Relaxed structures: Cu3GeTe4

In Cu3GeTe4, every Cu atom was replaced by Mn, Co or Ni. Each began in the structure of Cu3GeTe4, and the atoms and the lattice relaxed within its symmetry.

Cu3GeTe4 (I-42m), relaxed in r2SCAN:
{"group": "I-42m", "cell": {"a": 5.932, "c": 11.897}, "sites": [["Cu", "2a", 0, 0, 0], ["Cu", "4d", 0, 0.5, 0.25], ["Ge", "2b", 0, 0, 0.5], ["Te", "8i", 0.2435, 0.2435, 0.8708]]}

Cu3GeTe4 (I-42m), relaxed in PBEsol:
{"group": "I-42m", "cell": {"a": 5.886, "c": 11.795}, "sites": [["Cu", "2a", 0, 0, 0], ["Cu", "4d", 0, 0.5, 0.25], ["Ge", "2b", 0, 0, 0.5], ["Te", "8i", 0.2414, 0.2414, 0.8698]]}

Cu3GeTe4 (I-42m), relaxed in HSE06:
{"group": "I-42m", "cell": {"a": 5.945, "c": 11.961}, "sites": [["Cu", "2a", 0, 0, 0], ["Cu", "4d", 0, 0.5, 0.25], ["Ge", "2b", 0, 0, 0.5], ["Te", "8i", 0.2466, 0.2466, 0.8721]]}

Mn3GeTe4 (I-42m), spin-polarized, not the ground state, relaxed in PBEsol:
{"group": "I-42m", "cell": {"a": 6.258, "c": 12.329}, "sites": [["Ge", "2b", 0, 0, 0.5], ["Mn", "2a", 0, 0, 0], ["Mn", "4d", 0, 0.5, 0.25], ["Te", "8i", 0.2427, 0.2427, 0.8713]]}

Mn3GeTe4 (I-42m), spin-polarized, not the ground state, relaxed in HSE06:
{"group": "I-42m", "cell": {"a": 6.481, "c": 12.965}, "sites": [["Ge", "2b", 0, 0, 0.5], ["Mn", "2a", 0, 0, 0], ["Mn", "4d", 0, 0.5, 0.25], ["Te", "8i", 0.2409, 0.2409, 0.871]]}

Co3GeTe4 (I-42m), spin-polarized, relaxed in PBEsol:
{"group": "I-42m", "cell": {"a": 5.747, "c": 11.43}, "sites": [["Co", "2a", 0, 0, 0], ["Co", "4d", 0, 0.5, 0.25], ["Ge", "2b", 0, 0, 0.5], ["Te", "8i", 0.2293, 0.2293, 0.8635]]}

Co3GeTe4 (I-42m), spin-polarized, relaxed in HSE06 (doubtful):
{"group": "I-42m", "cell": {"a": 6.253, "c": 12.501}, "sites": [["Co", "2a", 0, 0, 0], ["Co", "4d", 0, 0.5, 0.25], ["Ge", "2b", 0, 0, 0.5], ["Te", "8i", 0.2341, 0.2341, 0.8682]]}

Ni3GeTe4 (I-42m), relaxed in PBEsol:
{"group": "I-42m", "cell": {"a": 5.762, "c": 11.489}, "sites": [["Ge", "2b", 0, 0, 0.5], ["Ni", "2a", 0, 0, 0], ["Ni", "4d", 0, 0.5, 0.25], ["Te", "8i", 0.2315, 0.2315, 0.8658]]}

Ni3GeTe4 (I-42m), relaxed in HSE06:
{"group": "I-42m", "cell": {"a": 5.768, "c": 11.493}, "sites": [["Ge", "2b", 0, 0, 0.5], ["Ni", "2a", 0, 0, 0], ["Ni", "4d", 0, 0.5, 0.25], ["Te", "8i", 0.2338, 0.2338, 0.8668]]}

Mn3GeTe4 (I-42m), held on the lattice of Cu3GeTe4, spin-polarized, relaxed in r2SCAN:
{"group": "I-42m", "cell": {"a": 5.933, "c": 11.896}, "sites": [["Ge", "2b", 0, 0, 0.5], ["Mn", "2a", 0, 0, 0], ["Mn", "4d", 0, 0.5, 0.25], ["Te", "8i", 0.2482, 0.2482, 0.8736]]}

Mn3GeTe4 (I-42m), held on the lattice of Cu3GeTe4, spin-polarized, relaxed in PBEsol:
{"group": "I-42m", "cell": {"a": 5.886, "c": 11.795}, "sites": [["Ge", "2b", 0, 0, 0.5], ["Mn", "2a", 0, 0, 0], ["Mn", "4d", 0, 0.5, 0.25], ["Te", "8i", 0.2445, 0.2445, 0.872]]}

Mn3GeTe4 (I-42m), held on the lattice of Cu3GeTe4, spin-polarized, relaxed in HSE06:
{"group": "I-42m", "cell": {"a": 5.946, "c": 11.959}, "sites": [["Ge", "2b", 0, 0, 0.5], ["Mn", "2a", 0, 0, 0], ["Mn", "4d", 0, 0.5, 0.25], ["Te", "8i", 0.2456, 0.2456, 0.8734]]}
